Relaxed structures from a DFT study of an adlayer of MeCp on Hf/N-terminated HfN(100)

They can include metastable forms and reference structures, such as a clean host or a free molecule. Learned potentials proposed many of the starting structures, and made any amorphous part.

A slab (C36H42Hf60N60), relaxed in rev-vdW-DF2 with the first 60 atoms held:
198
Lattice="13.205 0 0 -6.2141 11.6514 0 0 0 27.5" pbc="T T F"
N 0.01 0 6
Hf 8.166 0.388 6
N 3.117 0.777 6
Hf 11.273 1.165 6
N 6.224 1.554 6
Hf 1.175 1.942 6
N 9.331 2.33 6
Hf 4.282 2.719 6
N -0.767 3.107 6
Hf 7.389 3.495 6
N 2.34 3.884 6
Hf 10.496 4.272 6
N 5.447 4.661 6
Hf 0.398 5.049 6
N 8.554 5.437 6
Hf 3.505 5.826 6
N -1.544 6.214 6
Hf 6.613 6.603 6
N 1.563 6.991 6
Hf -3.485 7.379 6
N 4.671 7.768 6
Hf -0.378 8.156 6
N 7.778 8.544 6
Hf 2.729 8.933 6
N -2.32 9.321 6
Hf 5.836 9.71 6
N 0.787 10.098 6
Hf -4.262 10.486 6
N 3.894 10.875 6
Hf -1.155 11.263 6
Hf 0.01 0 8.265
N 8.166 0.388 8.265
Hf 3.117 0.777 8.265
N 11.273 1.165 8.265
Hf 6.224 1.554 8.265
N 1.175 1.942 8.265
Hf 9.331 2.33 8.265
N 4.282 2.719 8.265
Hf -0.767 3.107 8.265
N 7.389 3.495 8.265
Hf 2.34 3.884 8.265
N 10.496 4.272 8.265
Hf 5.447 4.661 8.265
N 0.398 5.049 8.265
Hf 8.554 5.437 8.265
N 3.505 5.826 8.265
Hf -1.544 6.214 8.265
N 6.613 6.603 8.265
Hf 1.563 6.991 8.265
N -3.485 7.379 8.265
Hf 4.671 7.768 8.265
N -0.378 8.156 8.265
Hf 7.778 8.544 8.265
N 2.729 8.933 8.265
Hf -2.32 9.321 8.265
N 5.836 9.71 8.265
Hf 0.787 10.098 8.265
N -4.262 10.486 8.265
Hf 3.894 10.875 8.265
N -1.155 11.263 8.265
Hf 8.166 0.401 10.509
Hf 11.28 1.176 10.528
Hf 1.18 1.945 10.509
Hf 4.273 2.698 10.524
Hf 7.378 3.479 10.524
Hf 10.496 4.284 10.509
Hf 0.405 5.06 10.528
Hf 3.51 5.829 10.509
Hf 6.604 6.582 10.523
Hf -3.497 7.363 10.524
Hf -0.378 8.168 10.509
Hf 2.735 8.944 10.528
Hf 5.84 9.712 10.509
Hf -4.271 10.466 10.524
Hf -1.166 11.247 10.524
N 0.019 0.002 10.585
N 3.105 0.76 10.621
N 6.215 1.536 10.617
N 9.333 2.344 10.587
N -0.76 3.121 10.594
N 2.349 3.886 10.585
N 5.435 4.643 10.621
N 8.546 5.42 10.617
N -1.542 6.228 10.588
N 1.571 7.005 10.594
N 4.68 7.769 10.585
N 7.766 8.527 10.621
N -2.329 9.304 10.617
N 0.789 10.111 10.587
N 3.901 10.889 10.594
N 8.205 0.428 12.739
Hf -0.759 3.121 12.738
N 10.535 4.312 12.739
N 6.617 6.53 12.75
Hf 1.572 7.004 12.738
N -0.34 8.195 12.739
N -4.258 10.414 12.75
Hf 3.902 10.888 12.738
Hf 0.003 0.025 12.825
Hf 3.065 0.742 12.817
Hf 6.221 1.506 12.846
N 1.181 1.978 12.752
Hf 9.356 2.349 12.811
N 4.287 2.646 12.75
N 7.328 3.458 12.754
Hf 2.333 3.909 12.825
Hf 5.395 4.626 12.816
Hf 8.551 5.39 12.846
N 3.511 5.862 12.752
Hf -1.519 6.233 12.811
N -3.547 7.342 12.753
Hf 4.663 7.793 12.825
Hf 7.725 8.51 12.817
Hf -2.324 9.274 12.846
N 5.841 9.746 12.752
Hf 0.812 10.116 12.811
N -1.217 11.226 12.754
N 11.28 1.186 12.859
N 0.405 5.07 12.859
N 2.736 8.954 12.858
H 2.787 2.837 14.937
H 5.12 6.718 14.936
H 7.45 10.604 14.936
H 8.439 2.33 14.981
H -2.444 6.217 14.98
H -0.106 10.097 14.981
H 5.079 0.847 15.149
C 9.076 3.222 15.119
C 3.118 3.878 15.085
H 7.406 4.73 15.148
C -1.804 7.106 15.118
C 5.449 7.759 15.085
H -3.468 8.62 15.149
C 0.531 10.988 15.119
C -5.425 11.644 15.085
C 6.147 0.654 15.295
C 8.475 4.538 15.295
C -2.399 8.425 15.294
H 5.305 3.411 15.389
H 7.637 7.296 15.389
H -3.238 11.18 15.389
C 2.17 0.264 15.475
C 4.498 4.147 15.475
C 6.83 8.031 15.475
C -0.027 0.897 15.815
H 12.09 0.892 15.793
H 1.214 4.778 15.794
C 2.302 4.782 15.816
H 3.544 8.657 15.793
C 4.633 8.663 15.815
C 10.209 3.174 15.962
C -0.67 7.055 15.96
C 1.666 10.939 15.96
H 10.86 2.314 16.093
H -0.023 6.191 16.091
H 2.315 10.078 16.091
C 6.919 1.317 16.285
C 9.244 5.202 16.287
C -1.626 9.086 16.285
C 2.138 1.27 16.469
C 4.467 5.153 16.47
C 6.796 9.038 16.469
C 0.795 1.706 16.608
C 3.124 5.59 16.609
C 5.453 9.473 16.607
C 7.992 0.495 16.679
H 6.721 2.31 16.692
C 10.319 4.381 16.681
H 9.044 6.195 16.693
C -0.554 8.261 16.678
H -1.822 10.079 16.692
H 4.233 1.367 17.031
H 6.562 5.246 17.033
H -4.314 9.138 17.031
H 0.466 2.505 17.273
H 2.796 6.389 17.275
H 5.123 10.272 17.272
H 10.024 0.572 17.439
C 3.246 1.691 17.382
H -0.857 4.452 17.448
C 5.575 5.573 17.383
H 1.478 8.336 17.436
C 7.904 9.46 17.383
H 3.269 2.782 17.528
H 5.601 6.664 17.528
H -5.281 10.55 17.531
C 8.992 0.789 17.755
C -1.889 4.676 17.76
C 0.447 8.554 17.754
H 8.952 1.843 18.062
H -1.925 5.732 18.061
H 0.408 9.607 18.062
H 3.088 1.234 18.375
H 5.416 5.118 18.377
H 7.747 9.001 18.375
H 8.796 0.168 18.646
H 0.25 7.932 18.644
H -2.092 4.061 18.653

A slab (C36H42Hf60N60), relaxed in rev-vdW-DF2 with the first 60 atoms held:
198
Lattice="13.205 0 0 -6.2141 11.6514 0 0 0 27.5" pbc="T T F"
N 0.01 0 6
Hf 8.166 0.388 6
N 3.117 0.777 6
Hf 11.273 1.165 6
N 6.224 1.554 6
Hf 1.175 1.942 6
N 9.331 2.33 6
Hf 4.282 2.719 6
N -0.767 3.107 6
Hf 7.389 3.495 6
N 2.34 3.884 6
Hf 10.496 4.272 6
N 5.447 4.661 6
Hf 0.398 5.049 6
N 8.554 5.437 6
Hf 3.505 5.826 6
N -1.544 6.214 6
Hf 6.613 6.603 6
N 1.563 6.991 6
Hf -3.485 7.379 6
N 4.671 7.768 6
Hf -0.378 8.156 6
N 7.778 8.544 6
Hf 2.729 8.933 6
N -2.32 9.321 6
Hf 5.836 9.71 6
N 0.787 10.098 6
Hf -4.262 10.486 6
N 3.894 10.875 6
Hf -1.155 11.263 6
Hf 0.01 0 8.265
N 8.166 0.388 8.265
Hf 3.117 0.777 8.265
N 11.273 1.165 8.265
Hf 6.224 1.554 8.265
N 1.175 1.942 8.265
Hf 9.331 2.33 8.265
N 4.282 2.719 8.265
Hf -0.767 3.107 8.265
N 7.389 3.495 8.265
Hf 2.34 3.884 8.265
N 10.496 4.272 8.265
Hf 5.447 4.661 8.265
N 0.398 5.049 8.265
Hf 8.554 5.437 8.265
N 3.505 5.826 8.265
Hf -1.544 6.214 8.265
N 6.613 6.603 8.265
Hf 1.563 6.991 8.265
N -3.485 7.379 8.265
Hf 4.671 7.768 8.265
N -0.378 8.156 8.265
Hf 7.778 8.544 8.265
N 2.729 8.933 8.265
Hf -2.32 9.321 8.265
N 5.836 9.71 8.265
Hf 0.787 10.098 8.265
N -4.262 10.486 8.265
Hf 3.894 10.875 8.265
N -1.155 11.263 8.265
Hf 8.16 0.386 10.518
Hf 11.283 1.16 10.514
Hf 1.176 1.931 10.509
Hf 4.28 2.704 10.514
Hf 7.39 3.49 10.513
Hf 10.495 4.28 10.47
Hf 0.407 5.052 10.539
Hf 3.513 5.853 10.521
Hf 6.595 6.626 10.519
Hf -3.476 7.392 10.515
Hf -0.382 8.17 10.547
Hf 2.747 8.915 10.546
Hf 5.825 9.683 10.539
Hf -4.264 10.503 10.531
Hf -1.165 11.257 10.529
N 3.118 0.778 10.6
N 6.226 1.544 10.587
N 9.336 2.331 10.603
N -0.768 3.109 10.586
N 2.349 3.883 10.589
N 5.448 4.658 10.577
N 8.549 5.447 10.581
N -1.541 6.217 10.602
N 1.558 6.996 10.573
N 4.671 7.767 10.632
N 7.786 8.552 10.602
N -2.325 9.326 10.599
N 0.792 10.099 10.63
N 3.892 10.874 10.593
N 6.992 11.646 10.604
N 10.486 4.274 12.618
N 1.137 1.946 12.74
Hf -0.786 3.128 12.739
Hf 5.442 4.673 12.705
N 3.502 5.809 12.736
Hf 1.572 6.989 12.742
N -3.485 7.384 12.74
Hf 3.899 10.857 12.738
N -1.188 11.245 12.747
N 8.219 0.403 12.76
Hf 3.11 0.801 12.831
N 11.255 1.181 12.763
Hf 6.254 1.564 12.827
Hf 9.35 2.36 12.799
N 4.33 2.728 12.756
N 7.373 3.49 12.788
Hf 2.353 3.85 12.801
N 0.405 5.042 12.85
Hf 8.57 5.424 12.768
Hf -1.562 6.184 12.806
N 6.636 6.598 12.771
Hf 7.784 8.547 12.76
N 2.732 8.937 12.802
N 5.824 9.68 12.768
Hf 0.781 10.139 12.842
N -4.283 10.516 12.79
Hf -0.017 0.047 12.884
N -0.379 8.158 12.864
Hf -2.335 9.293 12.893
Hf 4.695 7.723 13.318
H 6.586 10.537 14.766
H 5.208 1.001 14.887
H 1.465 3.39 14.923
H 1.877 0.863 14.966
H 1.838 5.887 14.973
H 10.363 0.091 15.069
C 6.261 0.757 15.098
H -0.423 2.459 15.131
H 1.419 7.66 15.123
H -4.914 9.795 15.142
H -2.376 10.444 15.071
C 2.694 1.551 15.229
C 2.435 2.988 15.242
C 8.914 4.395 15.25
C 9.6 5.62 15.195
H -0.249 10.178 15.241
H 7.834 4.278 15.33
C -2.199 5.34 15.288
H 9.164 6.615 15.272
C -2.702 9.409 15.283
C 6.437 11.506 15.287
C 9.875 3.334 15.354
C -2.049 3.939 15.44
H 4.559 5.2 15.352
C 4.635 6.289 15.391
C 3.521 7.195 15.421
C 0.416 11.031 15.413
C 2.07 6.837 15.495
H -1.443 6.084 15.569
H 6.828 6.635 15.618
C 5.819 7.037 15.588
C 4.061 8.505 15.592
C -4.114 9.198 15.571
C 11.265 0.075 15.7
H 9.653 2.306 15.65
C 5.471 8.396 15.709
H 3.492 9.423 15.683
C -0.77 3.272 15.813
H 0.025 4.015 15.94
H 6.146 9.216 15.928
C 6.986 1.586 15.991
H 6.874 2.666 16.072
C -2 8.672 16.312
C 3.518 1.288 16.359
C 3.113 3.52 16.357
H 1.729 6.671 16.533
H -0.918 8.641 16.451
C 1.312 11.075 16.508
C -6.011 11.622 16.533
H 3.868 0.305 16.677
H 3.069 4.55 16.707
C -4.224 8.365 16.678
H -4.95 11.427 16.654
C 7.778 0.786 16.812
H -0.87 2.719 16.761
C 11.231 0.376 17.045
C 3.81 2.487 17.024
H 1.497 8.964 16.968
C -2.913 8.026 17.136
H 8.053 8.032 17.144
C 1.71 9.946 17.408
C 12.57 0.32 17.568
H 10.352 0.651 17.622
H 8.412 1.145 17.621
H 2.775 9.978 17.685
H -2.866 6.06 18.032
H 5.498 3.338 18.087
C 4.658 2.644 18.25
C -2.603 7.105 18.273
H 1.133 10.011 18.346
H -1.532 7.128 18.525
H 5.085 1.68 18.559
C -0.238 0.613 18.981
H 0.83 0.405 19.139
H 4.071 3.044 19.093
H -0.412 1.67 19.248
H -3.168 7.379 19.177
H 12.391 0.006 19.699

A slab (C42H49Hf60N60), relaxed in rev-vdW-DF2 with the first 60 atoms held:
211
Lattice="13.205 0 0 -6.2141 11.6514 0 0 0 27.5" pbc="T T F"
N 0.01 0 6
Hf 8.166 0.388 6
N 3.117 0.777 6
Hf 11.273 1.165 6
N 6.224 1.554 6
Hf 1.175 1.942 6
N 9.331 2.33 6
Hf 4.282 2.719 6
N -0.767 3.107 6
Hf 7.389 3.495 6
N 2.34 3.884 6
Hf 10.496 4.272 6
N 5.447 4.661 6
Hf 0.398 5.049 6
N 8.554 5.437 6
Hf 3.505 5.826 6
N -1.544 6.214 6
Hf 6.613 6.603 6
N 1.563 6.991 6
Hf -3.485 7.379 6
N 4.671 7.768 6
Hf -0.378 8.156 6
N 7.778 8.544 6
Hf 2.729 8.933 6
N -2.32 9.321 6
Hf 5.836 9.71 6
N 0.787 10.098 6
Hf -4.262 10.486 6
N 3.894 10.875 6
Hf -1.155 11.263 6
Hf 0.01 0 8.265
N 8.166 0.388 8.265
Hf 3.117 0.777 8.265
N 11.273 1.165 8.265
Hf 6.224 1.554 8.265
N 1.175 1.942 8.265
Hf 9.331 2.33 8.265
N 4.282 2.719 8.265
Hf -0.767 3.107 8.265
N 7.389 3.495 8.265
Hf 2.34 3.884 8.265
N 10.496 4.272 8.265
Hf 5.447 4.661 8.265
N 0.398 5.049 8.265
Hf 8.554 5.437 8.265
N 3.505 5.826 8.265
Hf -1.544 6.214 8.265
N 6.613 6.603 8.265
Hf 1.563 6.991 8.265
N -3.485 7.379 8.265
Hf 4.671 7.768 8.265
N -0.378 8.156 8.265
Hf 7.778 8.544 8.265
N 2.729 8.933 8.265
Hf -2.32 9.321 8.265
N 5.836 9.71 8.265
Hf 0.787 10.098 8.265
N -4.262 10.486 8.265
Hf 3.894 10.875 8.265
N -1.155 11.263 8.265
Hf 8.161 0.39 10.517
Hf 11.273 1.168 10.466
Hf 1.173 1.96 10.509
Hf 4.293 2.723 10.507
Hf 7.391 3.509 10.536
Hf 10.496 4.305 10.532
Hf 0.392 5.05 10.519
Hf 3.516 5.825 10.512
Hf 6.619 6.599 10.542
Hf -3.482 7.356 10.542
Hf -0.399 8.156 10.53
Hf 2.731 8.939 10.516
Hf 5.837 9.69 10.526
Hf -4.274 10.47 10.505
Hf -1.146 11.249 10.504
N 0.007 0.001 10.604
N 3.115 0.776 10.593
N 6.23 1.551 10.623
N 9.333 2.343 10.63
N -0.775 3.109 10.586
N 2.345 3.886 10.607
N 5.446 4.657 10.623
N 8.553 5.436 10.628
N -1.534 6.218 10.615
N 1.561 6.995 10.596
N 4.67 7.762 10.609
N 7.782 8.536 10.615
N -2.336 9.319 10.588
N 0.789 10.098 10.59
N 3.899 10.875 10.603
N 11.27 1.137 12.588
Hf 3.101 0.774 12.718
N 4.281 2.655 12.728
N 3.473 5.852 12.697
Hf 1.563 7 12.733
N -4.297 10.546 12.723
N -1.191 11.258 12.723
Hf 13.186 0.026 12.814
N 8.199 0.398 12.755
Hf 6.241 1.523 12.838
N 1.197 1.948 12.778
Hf 9.369 2.31 12.81
Hf -0.77 3.093 12.768
N 7.375 3.478 12.803
N 10.507 4.302 12.79
Hf 5.408 4.629 12.84
N 0.424 5.032 12.791
N 6.609 6.6 12.8
N -3.468 7.349 12.776
N -0.385 8.179 12.805
Hf 7.788 8.584 12.827
N 2.713 8.954 12.793
Hf -2.346 9.338 12.819
N 5.846 9.704 12.823
Hf 0.803 10.112 12.837
Hf 3.909 10.907 12.776
Hf 2.358 3.881 12.876
Hf 4.655 7.76 12.903
Hf 8.561 5.421 12.966
Hf -1.494 6.202 12.981
H 4.591 5.525 14.943
H 4.135 8.835 14.883
H -0.395 9.98 14.854
H 5.258 0.837 14.994
C -0.879 2.006 15.046
H 8.513 7.813 14.967
H -2.254 8.483 15.047
C 10.941 2.288 15.086
H -0.076 2.747 15.118
H 10.476 3.27 15.129
C 4.245 4.489 15.057
H 7.245 5.61 15.068
H 7.912 2.991 15.166
H -2.346 6.428 15.24
C 4.313 7.801 15.239
C -4.41 8.842 15.23
C -3.02 9.266 15.153
C 0.389 10.694 15.152
C 6.231 0.441 15.314
C 12.505 0.603 15.262
C 10.25 1.072 15.341
C 2.828 4.188 15.265
C -1.244 6.252 15.35
H 2.062 4.97 15.351
C 8.244 5.234 15.381
C 11.214 0.05 15.545
H 6.564 7.777 15.453
H 0.231 0.128 15.594
H 9.198 0.985 15.616
C 4.988 3.489 15.714
H -0.51 8.387 15.724
H 6.07 3.495 15.82
C 8.304 3.816 15.759
C 5.596 7.479 15.84
H 2.235 7.337 16.012
C -0.553 7.355 16.046
C 2.782 3.033 16.102
C 3.317 7.266 16.147
H -1.546 4.165 16.188
C -2.84 10.238 16.186
C 1.248 10.37 16.241
C 4.096 2.572 16.295
C -1.05 5.121 16.262
C -5.002 9.55 16.291
H 5.426 9.704 16.299
H 1.675 9.387 16.431
C 6.869 0.899 16.481
H 3.751 10.226 16.521
C 4.79 10.567 16.495
H -1.892 10.704 16.456
C 8.762 5.92 16.568
H 1.312 1.539 16.656
H 8.806 6.994 16.723
H 7.198 9.402 16.672
H 0.767 3.232 16.827
H 4.364 1.712 16.905
H 6.785 1.891 16.918
C 1.625 2.558 16.912
C -4.045 10.405 16.883
C 8.873 3.696 17.01
C 5.377 6.726 16.974
C 1.415 11.502 17.051
C 3.961 6.587 17.173
C -0.029 6.923 17.246
C -0.313 5.517 17.352
H 9.1 2.762 17.525
C 9.148 5.005 17.524
H 5.044 10.934 17.506
H 6.149 6.258 17.587
H 1.92 2.537 17.974
H 2.295 5.557 18.085
H 9.343 0.527 18.2
H -0.055 4.894 18.21
H 1.674 7.877 18.23
C -4.235 11.137 18.178
H -5.217 11.629 18.248
H 2.756 0.246 18.337
H 3.873 4.769 18.306
C 3.362 5.744 18.255
C 0.582 7.763 18.328
H 0.145 8.772 18.334
C 2.198 11.599 18.324
H 2.477 10.604 18.699
C 9.715 5.311 18.873
H -3.251 6.381 18.967
H -4.174 10.426 19.019
H 7.823 0.454 19.104
H 10.64 4.745 19.062
H 3.473 6.217 19.246
H 0.396 7.305 19.312
H 9.002 5.049 19.674

A slab (C42H49Hf60N60), relaxed in rev-vdW-DF2 with the first 60 atoms held:
211
Lattice="13.205 0 0 -6.2141 11.6514 0 0 0 27.5" pbc="T T F"
N 0.01 0 6
Hf 8.166 0.388 6
N 3.117 0.777 6
Hf 11.273 1.165 6
N 6.224 1.554 6
Hf 1.175 1.942 6
N 9.331 2.33 6
Hf 4.282 2.719 6
N -0.767 3.107 6
Hf 7.389 3.495 6
N 2.34 3.884 6
Hf 10.496 4.272 6
N 5.447 4.661 6
Hf 0.398 5.049 6
N 8.554 5.437 6
Hf 3.505 5.826 6
N -1.544 6.214 6
Hf 6.613 6.603 6
N 1.563 6.991 6
Hf -3.485 7.379 6
N 4.671 7.768 6
Hf -0.378 8.156 6
N 7.778 8.544 6
Hf 2.729 8.933 6
N -2.32 9.321 6
Hf 5.836 9.71 6
N 0.787 10.098 6
Hf -4.262 10.486 6
N 3.894 10.875 6
Hf -1.155 11.263 6
Hf 0.01 0 8.265
N 8.166 0.388 8.265
Hf 3.117 0.777 8.265
N 11.273 1.165 8.265
Hf 6.224 1.554 8.265
N 1.175 1.942 8.265
Hf 9.331 2.33 8.265
N 4.282 2.719 8.265
Hf -0.767 3.107 8.265
N 7.389 3.495 8.265
Hf 2.34 3.884 8.265
N 10.496 4.272 8.265
Hf 5.447 4.661 8.265
N 0.398 5.049 8.265
Hf 8.554 5.437 8.265
N 3.505 5.826 8.265
Hf -1.544 6.214 8.265
N 6.613 6.603 8.265
Hf 1.563 6.991 8.265
N -3.485 7.379 8.265
Hf 4.671 7.768 8.265
N -0.378 8.156 8.265
Hf 7.778 8.544 8.265
N 2.729 8.933 8.265
Hf -2.32 9.321 8.265
N 5.836 9.71 8.265
Hf 0.787 10.098 8.265
N -4.262 10.486 8.265
Hf 3.894 10.875 8.265
N -1.155 11.263 8.265
Hf 8.163 0.387 10.525
Hf 11.276 1.17 10.476
Hf 1.175 1.958 10.505
Hf 4.297 2.72 10.505
Hf 7.391 3.503 10.527
Hf 10.498 4.299 10.529
Hf 0.39 5.051 10.519
Hf 3.516 5.826 10.51
Hf 6.618 6.601 10.536
Hf -3.479 7.358 10.535
Hf -0.393 8.157 10.532
Hf 2.727 8.937 10.522
Hf 5.839 9.694 10.526
Hf -4.274 10.471 10.502
Hf -1.138 11.242 10.504
N 0.008 0.003 10.597
N 3.12 0.773 10.593
N 6.232 1.547 10.624
N 9.333 2.341 10.645
N -0.771 3.108 10.582
N 2.347 3.885 10.611
N 5.447 4.656 10.611
N 8.551 5.435 10.625
N -1.539 6.219 10.62
N 1.561 6.993 10.601
N 4.671 7.763 10.6
N 7.783 8.536 10.622
N -2.334 9.32 10.583
N 0.792 10.095 10.601
N 3.9 10.876 10.603
N 11.272 1.152 12.624
Hf 3.106 0.767 12.716
N 1.22 1.949 12.746
N 4.284 2.652 12.736
N 3.478 5.85 12.704
Hf 1.557 6.988 12.743
N -4.303 10.543 12.712
N -1.18 11.254 12.726
Hf -0.009 0.022 12.824
N 8.207 0.399 12.782
Hf 6.241 1.517 12.835
Hf 9.37 2.325 12.829
Hf -0.763 3.091 12.768
N 7.37 3.473 12.778
N 10.504 4.29 12.776
Hf 5.416 4.628 12.832
N 0.414 5.026 12.765
N 6.61 6.601 12.793
N -3.471 7.351 12.771
N -0.382 8.168 12.83
Hf 7.798 8.577 12.832
N 2.718 8.946 12.803
Hf -2.338 9.348 12.816
N 5.855 9.71 12.817
Hf 3.912 10.904 12.76
Hf 2.381 3.88 12.866
Hf 8.546 5.416 12.935
Hf 4.655 7.757 12.889
Hf 0.807 10.108 12.871
Hf -1.533 6.233 12.98
H 4.351 8.857 14.839
H 5.277 0.762 15.015
H 7.076 5.32 14.966
H 4.746 5.522 14.981
H 8.784 7.776 14.983
H -0.35 9.838 15.015
C -0.527 2.002 15.071
H 0.346 2.652 15.067
H 8.102 2.841 15.059
C 4.37 4.488 15.061
H 0.211 4.709 15.138
H -2.076 8.752 15.064
C -2.947 9.443 15.122
C 12.751 0.578 15.245
C 11.34 2.408 15.218
H -2.434 5.34 15.211
C 4.435 7.817 15.22
C -4.264 8.829 15.247
C 0.415 10.608 15.206
C 6.248 0.363 15.334
H 10.99 3.432 15.312
C 2.942 4.273 15.3
H 2.248 5.119 15.324
C 8.096 5.099 15.329
C -1.604 6.047 15.38
H 6.672 7.578 15.419
H 0.456 0.038 15.54
C 10.559 1.243 15.482
C 11.434 0.14 15.601
C 8.453 3.71 15.621
C -0.258 5.546 15.639
H 9.512 1.216 15.784
C 5.062 3.482 15.771
H 6.144 3.422 15.854
C 5.687 7.439 15.853
H 2.34 7.645 16.034
C -2.881 10.447 16.142
C 2.837 3.186 16.218
C 3.403 7.465 16.178
H 5.563 9.745 16.225
C -4.917 9.458 16.321
C 1.337 10.355 16.268
C 6.944 0.881 16.439
C 4.132 2.655 16.412
C -1.817 7.03 16.429
H -1.994 11.027 16.391
C 8.459 5.818 16.535
H 1.773 9.387 16.5
H 3.893 10.303 16.454
C 4.944 10.609 16.469
C 0.295 6.255 16.692
H 8.263 6.866 16.734
H -2.763 7.508 16.651
H 7.313 9.187 16.717
H 6.87 1.888 16.839
H 1.297 1.824 16.931
C 9.06 3.66 16.866
C -4.074 10.447 16.877
H 0.845 3.543 17.003
C 1.532 11.519 17.017
H 4.367 1.809 17.056
C 1.678 2.837 17.1
H 1.283 6.088 17.106
C 5.406 6.829 17.056
C -0.677 7.18 17.193
C 3.988 6.859 17.278
H 9.472 2.777 17.354
C 9.067 4.966 17.438
H 5.186 10.892 17.509
H 6.128 6.354 17.721
H 0.871 0.044 18.126
H 9.475 0.6 18.119
H 2.016 2.869 18.149
C -4.361 11.196 18.143
H 0.22 8.881 18.203
C 8.556 0.011 18.269
H 2.619 0.304 18.35
H 3.076 5.218 18.359
C -0.524 8.086 18.375
C 3.342 6.28 18.501
H -1.48 8.58 18.609
H -2.44 5.32 18.713
H 2.642 10.68 18.661
C 9.663 5.331 18.76
H 2.428 6.819 18.788
H 7.973 0.524 19.049
H -4.376 10.5 18.998
H 9.359 6.342 19.069
H -0.203 7.528 19.271
H 4.037 6.321 19.354
H 9.357 4.625 19.548
